Relaxed structures: I4/mcm CuAl2(110) on I-42d AgInS2(110)

7 cells of CuAl2(110) on 3 of AgInS2(110), with [1-13] along [1-10]; the film is strained by +0.2% and −1.7% in the plane and +0.7% along its normal. The learned potential PET-MAD placed the film on the substrate, for up to three pairs of terminations. DFT then relaxed up to 6 Å on each side of the interface, with the rest of the substrate held and the rest of the film rigid, and the same atoms of each slab alone.

The interface (33 Ag, 84 Al, 42 Cu, 33 In and 66 S atoms), relaxed in r2SCAN+rVV10:
258
Lattice="4.9448 6.6801 0 -16.0092 6.6801 0 0 0 48" pbc="T T F"
S -13.679 7.445 6.92
S -6.695 7.445 6.92
S 0.29 7.445 6.92
S -9.068 4.124 7.434
S -2.084 4.124 7.434
S -11.108 10.804 7.434
In -8.59 6.461 7.931
In -1.606 6.461 7.931
In -10.63 13.141 7.931
Ag -4.291 2.942 7.97
Ag -13.315 9.622 7.97
Ag -6.331 9.622 7.97
Ag -12.809 6.828 9.195
Ag -5.825 6.828 9.195
Ag 1.16 6.828 9.195
S -1.221 0.765 9.446
S -10.245 7.445 9.446
S -3.261 7.445 9.446
In -1.015 3.222 9.452
In -10.039 9.902 9.452
In -3.055 9.902 9.452
S -5.732 4.226 9.561
S 1.252 4.226 9.561
S -7.772 10.906 9.561
In -4.512 3.355 11.53
In 2.472 3.355 11.53
S -9.147 4.103 11.482
S -2.163 4.103 11.482
Ag -9 6.637 11.549
Ag -2.015 6.637 11.549
S -13.606 7.553 11.543
S -6.621 7.553 11.543
S 0.363 7.553 11.543
In -6.552 10.035 11.53
S -11.187 10.783 11.482
Ag -11.04 13.317 11.549
S -1.153 0.801 13.649
Ag -8.005 3.34 13.606
Ag -1.02 3.34 13.606
S -5.615 4.209 13.564
S 1.37 4.209 13.564
In -12.517 6.68 13.606
In -5.532 6.68 13.606
In 1.452 6.68 13.606
S -10.178 7.481 13.649
S -3.193 7.481 13.649
Ag -10.044 10.02 13.606
S -7.655 10.889 13.564
S -13.67 7.481 15.641
S -6.686 7.481 15.641
S 0.299 7.481 15.641
In 0 0 15.684
Ag -4.512 3.34 15.684
Ag 2.472 3.34 15.684
S -9.107 4.209 15.726
S -2.123 4.209 15.726
In -9.024 6.68 15.684
In -2.04 6.68 15.684
Ag -6.552 10.02 15.684
S -11.147 10.889 15.726
S -1.103 0.869 17.719
S -10.127 7.549 17.719
S -3.143 7.549 17.719
In -8.005 3.34 17.762
In -1.02 3.34 17.762
S -5.666 4.141 17.804
S 1.319 4.141 17.804
Ag -12.517 6.68 17.762
Ag -5.532 6.68 17.762
Ag 1.452 6.68 17.762
In -10.044 10.02 17.762
S -7.706 10.821 17.804
Ag 0 0 19.84
In -4.512 3.34 19.84
In 2.472 3.34 19.84
S -9.158 4.141 19.797
S -2.173 4.141 19.797
Ag -9.024 6.68 19.84
Ag -2.04 6.68 19.84
In -6.552 10.02 19.84
S -11.198 10.821 19.797
S -13.62 7.549 19.882
S -6.635 7.549 19.882
S 0.35 7.549 19.882
Ag -8.005 3.34 21.917
Ag -1.02 3.34 21.917
S -5.615 4.209 21.875
S 1.37 4.209 21.875
In -12.517 6.68 21.917
In -5.532 6.68 21.917
In 1.452 6.68 21.917
Ag -10.044 10.02 21.917
S -7.655 10.889 21.875
S -1.153 0.801 21.96
S -10.178 7.481 21.96
S -3.193 7.481 21.96
Ag -4.516 3.235 23.942
S -9.206 4.213 23.931
S -13.701 7.595 23.892
Ag -6.588 9.863 23.942
In 0.01 0.032 24.007
Ag 2.469 3.475 24.022
S -2.148 4.135 23.982
In -2.077 6.599 24.023
In -9.009 6.67 23.97
S -6.646 7.376 24.022
S 0.285 7.401 23.979
S -11.155 10.924 24.043
Ag 1.676 6.34 25.789
In -3.012 9.955 25.824
S -10.241 7.623 25.902
S -7.723 10.905 25.931
In -1.007 3.276 26.005
S -5.671 4.139 25.992
Ag -12.671 6.752 26.026
S -0.99 0.787 26.145
S -3.075 7.518 26.127
In -10.019 10.078 26.063
S 1.353 3.896 26.277
Ag -5.491 6.664 26.263
S -2.415 4.517 27.652
S -9.249 4.029 27.779
Ag -9.569 6.649 28.049
In -4.59 3.267 28.09
S -6.776 7.837 28.189
In -6.855 10.415 28.234
S 1.147 7.371 28.261
S -10.795 10.944 28.305
S -13.254 7.271 28.485
Ag 0.02 0.306 28.613
In 1.042 4.324 28.759
Ag -2.743 7.538 28.777
Al -1.775 4.683 29.938
Al -12.509 5.774 29.985
Al 2.664 6.784 30.006
Al -5.45 7.562 30.046
Al -8.448 7.908 30.034
Al -3.836 9.892 29.985
Al -0.26 6.97 30.076
Al -13.998 8.729 30.051
Al -9.395 10.308 30.081
Al -12.405 10.97 30.077
Al -0.69 2.293 30.202
Al -4.655 5.124 30.25
Al -6.168 2.767 30.289
Al -9.85 5.619 30.323
Al -7.265 5.352 31.351
Al -2.861 7.282 31.383
Al -6.643 10.188 31.431
Al -10.687 13.075 31.384
Al -3.42 2.546 31.468
Al -11.029 8.281 31.572
Al 0.968 4.446 31.655
Cu 1.241 6.832 32.144
Cu -6.972 7.799 32.115
Cu -13.037 9.668 32.14
Cu -10.861 10.69 32.141
Cu -8.672 11.661 32.053
Cu 0.732 2.033 32.239
Cu -3.136 4.903 32.179
Cu -11.384 5.915 32.212
Cu -0.957 5.851 32.24
Cu -4.78 8.745 32.17
Cu -1.518 1.103 32.283
Cu -5.361 3.969 32.34
Cu -9.133 6.865 32.35
Cu -2.608 9.661 32.325
Al -1.247 3.469 33.018
Al -9.436 4.458 33.022
Al 3.212 5.4 32.997
Al -5.067 6.376 32.986
Al -13.339 7.306 32.974
Al -0.673 8.223 32.985
Al -8.868 9.29 33.017
Al -6.202 8.976 34.331
Al -11.67 9.518 34.328
Al -7.273 11.426 34.325
Al -10.04 11.808 34.316
Al -0.084 0.876 34.375
Al -2.886 1.301 34.36
Al 1.552 3.196 34.353
Al -3.952 3.741 34.385
Al -6.753 4.191 34.4
Al 0.48 5.651 34.36
Al -2.329 6.059 34.358
Al -7.778 6.645 34.381
Al -10.596 7.067 34.387
Al -3.414 8.5 34.393
Al -1.209 3.497 35.708
Al -9.483 4.451 35.708
Al 3.198 5.405 35.708
Al -5.076 6.359 35.708
Al -13.35 7.314 35.708
Al -0.67 8.268 35.708
Al -8.944 9.222 35.708
Cu -1.477 1.11 36.495
Cu 0.726 2.064 36.492
Cu -5.344 3.973 36.495
Cu -3.141 4.927 36.492
Cu -11.415 5.881 36.492
Cu -0.938 5.881 36.495
Cu -9.212 6.835 36.495
Cu 1.265 6.836 36.492
Cu -7.009 7.79 36.492
Cu -4.806 8.744 36.495
Cu -13.08 9.698 36.495
Cu -2.603 9.699 36.492
Cu -10.877 10.653 36.492
Cu -8.674 11.607 36.495
Al -3.411 2.543 37.26
Al 0.996 4.452 37.26
Al -7.278 5.406 37.26
Al -2.872 7.315 37.26
Al -11.146 8.269 37.26
Al -6.74 10.178 37.26
Al -10.607 13.041 37.26
Al -0.665 2.246 38.595
Al -6.166 2.834 38.594
Al -1.76 4.742 38.594
Al -4.533 5.109 38.595
Al -10.034 5.697 38.594
Al -12.807 6.063 38.595
Al 2.647 6.651 38.594
Al -0.127 7.017 38.595
Al -5.627 7.605 38.594
Al -8.401 7.971 38.595
Al -13.901 8.56 38.594
Al -3.995 9.88 38.595
Al -9.495 10.468 38.594
Al -12.268 10.834 38.595
Al -3.419 2.54 39.984
Al 0.987 4.449 39.984
Al -7.287 5.403 39.984
Al -2.88 7.311 39.984
Al -11.154 8.266 39.984
Al -6.748 10.174 39.984
Al -10.616 13.037 39.984
Cu -1.485 1.109 40.709
Cu 0.718 2.062 40.71
Cu -5.352 3.972 40.709
Cu -3.149 4.925 40.71
Cu -11.423 5.879 40.71
Cu -0.946 5.88 40.709
Cu -9.22 6.835 40.709
Cu 1.257 6.833 40.71
Cu -7.017 7.787 40.71
Cu -4.814 8.743 40.709
Cu -13.088 9.698 40.709
Cu -2.611 9.696 40.71
Cu -10.885 10.65 40.71
Cu -8.681 11.606 40.709
Al -1.215 3.495 41.155
Al -9.488 4.45 41.155
Al 3.192 5.404 41.155
Al -5.082 6.358 41.155
Al -13.356 7.312 41.155
Al -0.676 8.267 41.155
Al -8.95 9.221 41.155

The strained slab of I4/mcm CuAl2(110) alone (84 Al and 42 Cu atoms), relaxed in r2SCAN+rVV10:
126
Lattice="4.9448 6.6801 0 -16.0092 6.6801 0 0 0 25.6" pbc="T T F"
Al -6.123 2.829 7.25
Al -1.717 4.737 7.25
Al -9.991 5.692 7.25
Al 2.69 6.646 7.25
Al -0.088 7.029 7.25
Al -5.584 7.6 7.25
Al -13.858 8.555 7.25
Al -9.452 10.463 7.25
Al -0.627 2.258 7.25
Al -4.494 5.121 7.25
Al -12.768 6.075 7.25
Al -8.362 7.984 7.25
Al -3.956 9.892 7.25
Al -12.23 10.847 7.25
Al -3.374 2.543 8.423
Al 1.032 4.452 8.423
Al -7.242 5.406 8.423
Al -2.835 7.315 8.423
Al -11.109 8.269 8.422
Al -6.703 10.178 8.424
Al -10.571 13.041 8.423
Cu -1.44 1.111 9.408
Cu 0.763 2.066 9.406
Cu -5.308 3.974 9.408
Cu -3.105 4.929 9.406
Cu -11.379 5.883 9.406
Cu -0.901 5.883 9.408
Cu -9.175 6.837 9.408
Cu 1.301 6.838 9.406
Cu -6.973 7.792 9.406
Cu -4.769 8.746 9.408
Cu -13.043 9.7 9.408
Cu -2.566 9.701 9.406
Cu -10.84 10.655 9.406
Cu -8.637 11.609 9.408
Al -1.171 3.497 10.092
Al -9.445 4.451 10.092
Al 3.235 5.406 10.092
Al -5.039 6.36 10.092
Al -13.313 7.314 10.092
Al -0.633 8.269 10.092
Al -8.907 9.223 10.092
Al -0.044 0.897 11.529
Al -2.831 1.326 11.53
Al 1.575 3.235 11.53
Al -3.912 3.76 11.529
Al -6.699 4.189 11.53
Al 0.494 5.668 11.529
Al -2.293 6.098 11.53
Al -7.78 6.623 11.529
Al -10.567 7.052 11.53
Al -3.373 8.531 11.529
Al -6.16 8.961 11.53
Al -11.647 9.486 11.529
Al -7.241 11.394 11.529
Al -10.028 11.823 11.53
Al -1.167 3.497 12.868
Al -9.441 4.452 12.868
Al 3.239 5.406 12.868
Al -5.035 6.36 12.868
Al -13.309 7.314 12.868
Al -0.629 8.269 12.868
Al -8.903 9.223 12.868
Cu -1.435 1.11 13.655
Cu 0.768 2.065 13.652
Cu -5.303 3.973 13.655
Cu -3.1 4.928 13.652
Cu -11.374 5.882 13.652
Cu -0.897 5.882 13.655
Cu -9.171 6.836 13.655
Cu 1.306 6.837 13.652
Cu -6.968 7.791 13.652
Cu -4.764 8.745 13.655
Cu -13.038 9.699 13.655
Cu -2.561 9.699 13.652
Cu -10.835 10.654 13.652
Cu -8.632 11.608 13.655
Al -3.369 2.544 14.42
Al 1.037 4.452 14.42
Al -7.237 5.407 14.42
Al -2.831 7.315 14.42
Al -11.105 8.27 14.42
Al -6.698 10.178 14.42
Al -10.566 13.041 14.42
Al -0.624 2.246 15.755
Al -6.125 2.834 15.754
Al -1.718 4.743 15.754
Al -4.492 5.109 15.755
Al -9.992 5.697 15.754
Al -12.766 6.064 15.755
Al 2.688 6.652 15.754
Al -0.085 7.018 15.755
Al -5.586 7.606 15.754
Al -8.359 7.972 15.755
Al -13.86 8.56 15.754
Al -3.953 9.881 15.755
Al -9.454 10.469 15.754
Al -12.227 10.835 15.755
Al -3.377 2.541 17.144
Al 1.029 4.449 17.144
Al -7.245 5.404 17.144
Al -2.839 7.312 17.144
Al -11.113 8.267 17.144
Al -6.707 10.175 17.144
Al -10.574 13.038 17.144
Cu -1.443 1.11 17.869
Cu 0.76 2.062 17.87
Cu -5.311 3.973 17.869
Cu -3.108 4.925 17.87
Cu -11.382 5.88 17.87
Cu -0.905 5.881 17.869
Cu -9.179 6.836 17.869
Cu 1.298 6.834 17.87
Cu -6.976 7.788 17.87
Cu -4.773 8.744 17.869
Cu -13.046 9.698 17.869
Cu -2.569 9.697 17.87
Cu -10.843 10.651 17.87
Cu -8.64 11.607 17.869
Al -1.173 3.496 18.315
Al -9.447 4.45 18.315
Al 3.233 5.405 18.315
Al -5.041 6.359 18.315
Al -13.315 7.313 18.315
Al -0.634 8.268 18.315
Al -8.908 9.222 18.315

The interface (33 Ag, 84 Al, 42 Cu, 33 In and 66 S atoms), relaxed in r2SCAN+rVV10:
258
Lattice="4.9448 6.6801 0 -16.0092 6.6801 0 0 0 48" pbc="T T F"
S -13.679 7.445 6.864
S -6.695 7.445 6.864
S 0.29 7.445 6.864
S -9.068 4.124 7.377
S -2.084 4.124 7.377
S -11.108 10.804 7.377
Ag -4.291 2.942 7.913
In -8.59 6.461 7.875
In -1.606 6.461 7.875
Ag -13.315 9.622 7.913
Ag -6.331 9.622 7.913
In -10.63 13.141 7.875
Ag -12.809 6.828 9.139
Ag -5.825 6.828 9.139
Ag 1.16 6.828 9.139
S -1.221 0.765 9.39
In -1.015 3.222 9.395
S -10.245 7.445 9.39
S -3.261 7.445 9.39
In -10.039 9.902 9.395
In -3.055 9.902 9.395
S -5.732 4.226 9.505
S 1.252 4.226 9.505
S -7.772 10.906 9.505
S -9.147 4.103 11.426
S -2.163 4.103 11.426
S -11.187 10.783 11.426
In -4.512 3.355 11.474
In 2.472 3.355 11.474
Ag -9 6.637 11.493
Ag -2.015 6.637 11.493
S -13.606 7.553 11.487
S -6.621 7.553 11.487
S 0.363 7.553 11.487
In -6.552 10.035 11.474
Ag -11.04 13.317 11.493
Ag -8.005 3.34 13.55
Ag -1.02 3.34 13.55
S -5.615 4.209 13.507
S 1.37 4.209 13.507
In -12.517 6.68 13.55
In -5.532 6.68 13.55
In 1.452 6.68 13.55
Ag -10.044 10.02 13.55
S -7.655 10.889 13.507
S -1.153 0.801 13.592
S -10.178 7.481 13.592
S -3.193 7.481 13.592
In 0 0 15.628
Ag -4.512 3.34 15.628
Ag 2.472 3.34 15.628
In -9.024 6.68 15.628
In -2.04 6.68 15.628
S -13.67 7.481 15.585
S -6.686 7.481 15.585
S 0.299 7.481 15.585
Ag -6.552 10.02 15.628
S -9.107 4.209 15.67
S -2.123 4.209 15.67
S -11.147 10.889 15.67
S -1.103 0.869 17.663
In -8.005 3.34 17.705
In -1.02 3.34 17.705
S -5.666 4.141 17.748
S 1.319 4.141 17.748
Ag -12.517 6.68 17.705
Ag -5.532 6.68 17.705
Ag 1.452 6.68 17.705
S -10.127 7.549 17.663
S -3.143 7.549 17.663
In -10.044 10.02 17.705
S -7.706 10.821 17.748
S -9.158 4.141 19.741
S -2.173 4.141 19.741
S -11.198 10.821 19.741
Ag 0 0 19.783
In -4.512 3.34 19.783
In 2.472 3.34 19.783
Ag -9.024 6.68 19.783
Ag -2.04 6.68 19.783
S -13.62 7.549 19.826
S -6.635 7.549 19.826
S 0.35 7.549 19.826
In -6.552 10.02 19.783
S -5.615 4.209 21.818
S 1.37 4.209 21.818
S -7.655 10.889 21.818
S -1.153 0.801 21.904
Ag -8.005 3.34 21.861
Ag -1.02 3.34 21.861
In -12.517 6.68 21.861
In -5.532 6.68 21.861
In 1.452 6.68 21.861
S -10.178 7.481 21.904
S -3.193 7.481 21.904
Ag -10.044 10.02 21.861
S 0.265 7.61 23.828
S -11.266 10.924 23.842
In 0 0.017 23.932
In -9.063 6.577 23.934
S -6.704 7.352 23.915
S -13.681 7.479 23.893
Ag -6.56 9.834 23.861
Ag 2.382 3.308 23.964
Ag -4.505 3.54 24.041
S -9.16 4.124 23.96
S -2.071 4.244 23.962
In -2.049 6.725 23.991
In -9.844 9.963 25.582
Ag 1.531 6.675 25.751
Ag -5.312 6.374 25.871
S -10.211 7.556 25.908
S -7.633 10.953 25.871
S -1.054 0.916 25.994
In -0.925 3.395 26.011
S -5.885 3.959 26.122
S 1.408 4.157 26.121
Ag -12.688 6.775 26.139
S -3.101 7.513 26.13
In -3.328 9.989 26.119
S -2.636 4.279 27.55
S -6.782 7.655 27.553
S -10.884 10.908 27.612
In -4.792 2.968 28.123
S -9.555 4.269 28.066
S 0.416 7.089 28.069
In -7.149 10.087 28.182
In 2.664 3.812 28.268
Ag 4.406 6.675 28.289
Ag -9.244 7.075 28.264
S -13.353 7.865 28.296
Ag -2.689 7.094 28.714
Al -6.39 7.295 29.742
Al -2.536 4.417 29.84
Al 1.843 6.482 29.779
Al -10.282 10.247 29.753
Al 1.144 1.577 29.972
Al -10.807 5.538 29.989
Al -2.048 9.286 30.152
Cu -8.93 4.015 30.442
Cu -8.361 8.798 30.446
Cu -8.052 11.166 30.442
Cu -4.482 5.907 30.547
Cu -12.796 6.909 30.475
Cu -12.308 11.669 30.488
Cu -0.655 3.062 30.629
Cu -4.765 3.546 30.616
Cu -0.382 5.426 30.625
Cu -0.116 7.806 30.588
Cu -4.247 8.273 30.587
Cu -12.499 9.293 30.621
Cu -0.975 0.68 30.688
Cu -8.598 6.431 30.676
Al -10.545 7.924 31.244
Al 1.521 4.025 31.291
Al -6.697 5.033 31.299
Al -6.161 9.682 31.338
Al -10.047 12.53 31.288
Al -2.851 2.112 31.373
Al -2.321 6.792 31.402
Al -12.21 5.603 32.63
Al -8.945 10.071 32.631
Al -0.072 1.773 32.749
Al -5.665 2.44 32.698
Al -1.252 4.319 32.743
Al -3.927 4.649 32.702
Al -9.545 5.303 32.659
Al 3.14 6.227 32.718
Al 0.495 6.542 32.697
Al -5.081 7.181 32.699
Al -7.764 7.536 32.698
Al -13.418 8.147 32.653
Al -3.415 9.424 32.667
Al -11.637 10.403 32.679
Al 1.539 4.012 34.049
Al -6.728 4.973 34.026
Al -10.587 7.836 34.023
Al -6.192 9.734 34.044
Al -10.052 12.59 34.007
Al -2.858 2.091 34.077
Al -2.321 6.861 34.111
Cu -4.802 3.539 34.826
Cu -8.932 4.017 34.797
Cu -4.526 5.919 34.846
Cu -8.665 6.401 34.822
Cu -12.789 6.875 34.791
Cu -0.123 7.832 34.815
Cu -4.251 8.308 34.832
Cu -8.404 8.792 34.816
Cu -12.532 9.259 34.808
Cu -8.119 11.17 34.81
Cu -12.254 11.639 34.828
Cu -0.919 0.66 34.855
Cu -0.654 3.05 34.867
Cu -0.377 5.438 34.851
Al -2.59 4.489 35.642
Al -10.864 5.443 35.642
Al 1.816 6.398 35.642
Al -6.458 7.352 35.642
Al -14.732 8.306 35.642
Al -2.052 9.261 35.642
Al -10.326 10.215 35.642
Al -1.53 1.945 36.966
Al -4.191 2.256 36.968
Al 0.215 4.165 36.968
Al -5.398 4.808 36.966
Al -8.059 5.119 36.968
Al -13.671 5.762 36.966
Al -0.991 6.716 36.966
Al -3.652 7.028 36.968
Al -9.265 7.671 36.966
Al -11.926 7.982 36.968
Al -4.859 9.579 36.966
Al -7.52 9.891 36.968
Al -13.133 10.534 36.966
Al -11.388 12.754 36.968
Al -2.596 4.483 38.355
Al -10.87 5.438 38.355
Al 1.81 6.392 38.355
Al -6.464 7.346 38.355
Al -14.737 8.3 38.355
Al -2.057 9.255 38.355
Al -10.331 10.209 38.355
Cu -0.932 0.668 39.078
Cu -0.66 3.055 39.075
Cu -4.8 3.531 39.078
Cu -8.934 4.009 39.075
Cu -0.394 5.44 39.078
Cu -4.527 5.918 39.075
Cu -8.668 6.394 39.078
Cu -12.801 6.872 39.075
Cu -0.121 7.826 39.075
Cu -4.262 8.303 39.078
Cu -8.395 8.78 39.075
Cu -12.535 9.257 39.078
Cu -8.129 11.166 39.078
Cu -12.263 11.643 39.075
Al -2.864 2.1 39.977
Al 1.542 4.008 39.977
Al -6.732 4.963 39.977
Al -2.325 6.871 39.977
Al -10.599 7.826 39.977
Al -6.193 9.734 39.977
Al -10.061 12.597 39.977
Al -0.085 1.78 41.223
Al -5.645 2.415 41.228
Al -1.239 4.324 41.228
Al -3.953 4.643 41.223
Al -9.513 5.278 41.228
Al -12.226 5.597 41.223
Al 3.167 6.232 41.228
Al 0.454 6.552 41.223
Al -5.106 7.187 41.228
Al -7.82 7.506 41.223
Al -13.38 8.141 41.228
Al -3.414 9.414 41.223
Al -8.974 10.05 41.228
Al -11.688 10.369 41.223

The strained slab of I4/mcm CuAl2(110) alone (84 Al and 42 Cu atoms), relaxed in r2SCAN+rVV10:
126
Lattice="4.9448 6.6801 0 -16.0092 6.6801 0 0 0 25.6" pbc="T T F"
Al -2.584 4.485 7.108
Al -10.858 5.439 7.108
Al 1.822 6.394 7.109
Al -6.452 7.348 7.109
Al -14.725 8.302 7.108
Al -2.045 9.256 7.108
Al -10.319 10.211 7.109
Cu -0.65 3.053 7.649
Cu -8.924 4.008 7.649
Cu -4.518 5.916 7.649
Cu -12.792 6.871 7.649
Cu -0.112 7.825 7.649
Cu -8.386 8.779 7.649
Cu -12.253 11.642 7.649
Cu -0.919 0.668 7.656
Cu -4.787 3.53 7.655
Cu -0.381 5.439 7.655
Cu -8.655 6.393 7.656
Cu -4.248 8.302 7.655
Cu -12.522 9.256 7.655
Cu -8.116 11.165 7.655
Al -2.853 2.099 8.37
Al 1.553 4.008 8.37
Al -6.721 4.962 8.37
Al -2.315 6.87 8.37
Al -10.588 7.825 8.37
Al -6.182 9.734 8.37
Al -10.05 12.596 8.37
Al -0.066 1.78 9.777
Al -5.639 2.421 9.777
Al -1.232 4.33 9.777
Al -3.934 4.643 9.777
Al -9.506 5.284 9.777
Al -12.208 5.597 9.777
Al 3.174 6.239 9.777
Al 0.472 6.551 9.777
Al -5.1 7.193 9.777
Al -7.802 7.505 9.777
Al -13.374 8.147 9.777
Al -3.396 9.414 9.777
Al -8.968 10.056 9.777
Al -11.669 10.368 9.777
Al -2.853 2.102 11.132
Al 1.553 4.01 11.132
Al -6.721 4.964 11.132
Al -2.315 6.873 11.132
Al -10.588 7.827 11.132
Al -6.182 9.736 11.132
Al -10.05 12.599 11.132
Cu -0.919 0.67 11.916
Cu -0.65 3.056 11.92
Cu -4.787 3.533 11.916
Cu -8.924 4.01 11.92
Cu -0.38 5.441 11.915
Cu -4.518 5.919 11.92
Cu -8.654 6.396 11.916
Cu -12.792 6.873 11.92
Cu -0.112 7.827 11.92
Cu -4.248 8.304 11.916
Cu -8.386 8.781 11.92
Cu -12.522 9.258 11.916
Cu -8.116 11.167 11.916
Cu -12.253 11.644 11.92
Al -2.584 4.488 12.729
Al -10.857 5.442 12.729
Al 1.823 6.397 12.729
Al -6.451 7.351 12.729
Al -14.725 8.305 12.729
Al -2.045 9.259 12.729
Al -10.319 10.214 12.729
Al -1.523 1.944 14.053
Al -4.184 2.255 14.055
Al 0.222 4.164 14.055
Al -5.391 4.807 14.053
Al -8.052 5.118 14.055
Al -13.665 5.761 14.053
Al -0.985 6.715 14.053
Al -3.646 7.027 14.055
Al -9.259 7.67 14.053
Al -11.919 7.981 14.055
Al -4.852 9.578 14.053
Al -7.513 9.89 14.055
Al -13.126 10.533 14.053
Al -11.381 12.753 14.055
Al -2.589 4.482 15.443
Al -10.863 5.436 15.443
Al 1.817 6.391 15.443
Al -6.457 7.345 15.443
Al -14.731 8.3 15.443
Al -2.051 9.254 15.443
Al -10.325 10.208 15.443
Cu -0.926 0.667 16.165
Cu -0.653 3.054 16.162
Cu -4.793 3.53 16.165
Cu -8.927 4.008 16.162
Cu -0.387 5.439 16.165
Cu -4.521 5.917 16.162
Cu -8.661 6.393 16.165
Cu -12.794 6.871 16.162
Cu -0.114 7.825 16.162
Cu -4.255 8.302 16.165
Cu -8.388 8.779 16.162
Cu -12.529 9.256 16.165
Cu -8.123 11.165 16.165
Cu -12.256 11.642 16.162
Al -2.857 2.099 17.064
Al 1.549 4.007 17.064
Al -6.725 4.962 17.064
Al -2.319 6.87 17.064
Al -10.593 7.825 17.064
Al -6.186 9.733 17.064
Al -10.054 12.596 17.064
Al -0.078 1.779 18.311
Al -5.638 2.414 18.315
Al -1.232 4.323 18.315
Al -3.946 4.642 18.311
Al -9.506 5.277 18.315
Al -12.22 5.596 18.311
Al 3.174 6.231 18.315
Al 0.46 6.551 18.311
Al -5.1 7.186 18.315
Al -7.813 7.505 18.311
Al -13.374 8.14 18.315
Al -3.407 9.414 18.311
Al -8.967 10.049 18.315
Al -11.681 10.368 18.311
